Relaxed surfaces of SrSmCuS3 (Pnma)

Miller indices refer to the conventional cell with roughly a = 10.4 Å, b = 4.0 Å, c = 12.9 Å. A slab's termination, or an adsorbate's site, needn't be the most stable one. Unless it was free, the lattice is the bulk crystal's, which may come from another functional.

A (101) slab (8 Cu, 24 S, 8 Sm and 8 Sr atoms), relaxed in r2SCAN with the first 26 atoms held:
48
Lattice="3.9744 0 0 0 16.6925 0 0 0 32.5196" pbc="T T F"
Cu 0.994 12.911 12.117
Cu 2.981 3.781 12.243
S 0.994 15.154 12.75
S 2.981 11.833 12.905
S 2.981 7.465 13.564
Sr 0.994 9.793 13.916
Sr 0.994 1.393 13.96
Sm 0.994 5.558 14.179
Sm 2.981 14.152 14.485
S 2.981 3.675 14.562
S 2.981 16.669 15.741
Cu 2.981 7.613 15.89
S 0.994 13.382 16.246
S 2.981 9.903 16.274
Cu 0.994 15.672 16.63
S 0.994 6.616 16.779
S 0.994 2.917 17.957
Sm 0.994 9.133 18.034
Sm 2.981 1.034 18.34
Sr 2.981 5.199 18.56
Sr 2.981 13.491 18.604
S 0.994 15.82 18.955
S 0.994 11.452 19.615
S 2.981 8.131 19.769
Cu 0.994 2.811 20.277
Cu 2.981 10.374 20.403
Cu 2.981 1.141 8.088
S 2.981 3.429 8.235
S 0.994 0.074 8.541
Sm 0.994 2.572 9.789
S 0.994 12.938 9.792
Sm 2.981 11.14 10.311
Sr 2.981 15.491 10.306
S 0.994 9.141 10.484
Sr 2.981 6.878 10.663
S 0.994 4.922 11.472
S 2.981 1.548 11.699
S 0.994 5.044 20.82
S 2.981 1.671 21.048
Sr 0.994 16.406 21.857
S 2.981 14.144 22.036
Sr 0.994 7.794 22.214
Sm 0.994 12.145 22.209
Sm 2.981 4.021 22.731
S 2.981 10.347 22.727
S 2.981 6.518 23.979
S 0.994 3.163 24.284
Cu 0.994 5.452 24.432

A (001) slab (8 Cu, 24 S, 8 Sm and 8 Sr atoms), relaxed in r2SCAN:
48
Lattice="7.9487 0 0 0 10.4902 0 0 0 28.514" pbc="T T F"
Sr 4.904 7.614 8.25
Sr 6.927 2.952 8.353
S 3.011 9.548 9.133
S 6.888 9.587 9.076
S 6.913 5.708 9.228
S 3.032 5.742 9.332
S 1.021 2.486 10.088
S 4.915 2.499 10.124
Cu 2.733 7.696 10.474
Cu 7.024 7.711 10.541
Sm 0.984 10.311 10.818
Sm 4.953 10.361 10.937
Sm 1.025 5.071 11.126
Sm 4.948 5.053 11.245
Cu 2.961 2.446 11.44
Cu 6.949 2.436 11.443
S 0.96 7.746 11.932
S 5.018 7.751 11.919
S 2.944 0.535 12.76
S 6.97 0.534 12.763
S 2.953 4.207 12.935
S 6.983 4.211 12.923
Sr 2.983 8.192 14.166
Sr 6.965 8.195 14.196
Sr 0.983 2.296 14.318
Sr 4.966 2.298 14.348
S 0.966 6.279 15.591
S 4.996 6.283 15.579
S 0.979 9.956 15.751
S 5.005 9.955 15.754
S 2.93 2.74 16.595
S 6.989 2.744 16.582
Cu 4.988 8.044 17.074
Cu 0.999 8.055 17.07
Sm 3 5.437 17.269
Sm 6.924 5.419 17.388
Sm 2.996 0.129 17.577
Sm 6.964 0.179 17.696
Cu 0.924 2.779 17.973
Cu 5.215 2.794 18.04
S 3.033 7.991 18.39
S 6.928 8.005 18.426
S 4.917 4.748 19.182
S 1.036 4.782 19.286
S 1.06 0.903 19.438
S 4.938 0.942 19.381
Sr 1.021 7.539 20.161
Sr 3.045 2.876 20.264

A (012) slab (16 Cu, 48 S, 16 Sm and 16 Sr atoms), relaxed in r2SCAN:
96
Lattice="10.4902 0 0 0 15.2242 0 0 0 30.3538" pbc="T T F"
Cu 2.35 13.18 8.208
S 0.351 14.214 8.337
S 4.192 14.413 8.467
S 2.453 10.956 8.753
Sr 8.367 0.078 9.285
Sm 10.316 11.747 9.3
Sm 4.958 12.105 9.439
Sr 3.043 8.156 9.504
S 7.696 12.617 9.808
Cu 2.865 4.734 9.97
S 4.822 5.79 10.029
S 9.432 9.208 10.005
S 5.696 9.425 10.13
S 1.092 6.027 10.233
S 2.74 2.555 10.454
Sr 2.26 14.888 10.732
Cu 7.66 10.478 10.769
Sr 7.438 7.127 10.895
Sm 5.371 3.296 10.983
Cu 2.404 11.203 11.113
Sm 0.268 3.659 11.168
S 8.009 4.138 11.331
S 6.322 0.713 11.504
S 9.981 0.898 11.624
S 0.499 12.327 11.839
S 4.134 12.516 11.951
S 2.496 9.052 12.228
Cu 8.061 1.984 12.363
Sm 10.271 9.657 12.559
Sr 8.201 13.576 12.615
Cu 2.81 2.608 12.809
Sr 3 6.174 12.765
Sm 5.073 10.027 12.764
S 7.747 10.668 13.206
S 9.406 7.191 13.415
S 4.728 3.72 13.549
S 5.768 7.386 13.523
S 2.748 0.396 13.728
S 1.077 3.903 13.682
Sm 5.441 1.013 14.157
Sr 7.537 4.976 14.238
Cu 7.676 8.511 14.231
Sr 2.242 12.689 14.314
Sm 0.192 1.331 14.359
Cu 2.434 9.129 14.606
S 7.993 2.037 14.754
S 6.313 13.771 14.978
S 9.969 13.953 15.088
S 0.521 10.27 15.265
S 4.178 10.452 15.376
S 2.497 6.962 15.6
Cu 8.056 15.094 15.748
Sm 10.298 7.668 15.995
Sr 8.248 11.534 16.04
Cu 2.814 0.488 16.123
Sr 2.953 4.023 16.116
Sm 5.049 7.987 16.196
S 7.742 8.604 16.625
S 9.413 5.096 16.672
S 4.722 1.613 16.831
S 5.762 5.279 16.805
S 1.085 1.808 16.938
S 2.743 13.555 17.147
Cu 7.681 6.391 17.545
Sr 7.49 2.825 17.589
Sm 5.417 14.196 17.589
Sr 2.289 10.647 17.739
Sm 0.219 14.566 17.795
Cu 2.429 7.015 17.991
S 7.995 15.171 18.125
S 6.356 11.707 18.403
S 9.992 11.896 18.515
S 0.509 8.101 18.729
S 4.168 8.286 18.849
S 2.481 4.861 19.022
Sm 10.222 5.341 19.186
Cu 8.087 13.021 19.24
Sm 5.12 5.703 19.371
Sr 3.052 1.872 19.459
Sr 8.23 9.336 19.622
Cu 2.83 13.745 19.585
S 7.75 6.444 19.9
S 9.398 2.972 20.121
S 4.794 14.799 20.224
S 5.669 3.209 20.325
S 1.058 15.015 20.348
Cu 7.626 4.265 20.384
S 2.794 11.606 20.546
Sr 7.447 0.843 20.85
Sm 5.532 12.118 20.915
Sr 2.123 8.921 21.069
Sm 0.174 12.476 21.054
S 8.037 13.267 21.6
S 6.298 9.81 21.887
S 10.139 10.01 22.017
Cu 8.141 11.043 22.146

A (100) slab (4 Cu, 12 S, 4 Sm and 4 Sr atoms), relaxed in r2SCAN with the first 8 atoms held:
24
Lattice="3.9744 0 0 0 12.9844 0 0 0 26.9965" pbc="T T F"
Sr 2.981 0.035 11.238
S 2.981 5.131 12.416
S 0.994 11.429 12.975
Sm 0.994 3.425 13.302
Sm 2.981 9.559 13.695
S 2.981 1.555 14.021
S 0.994 7.854 14.581
Sr 0.994 12.95 15.758
S 0.994 7.838 8.042
Sm 2.981 9.584 8.56
S 0.994 11.486 9.301
S 0.994 2.297 10.691
Sr 0.994 6.591 10.663
Cu 2.981 3.316 10.985
S 2.981 8.699 11.104
Cu 0.994 10.084 11.112
Cu 2.981 2.9 15.884
S 0.994 4.286 15.893
Cu 0.994 9.669 16.012
Sr 2.981 6.394 16.333
S 2.981 10.688 16.305
S 2.981 1.499 17.695
Sm 0.994 3.4 18.437
S 2.981 5.147 18.955
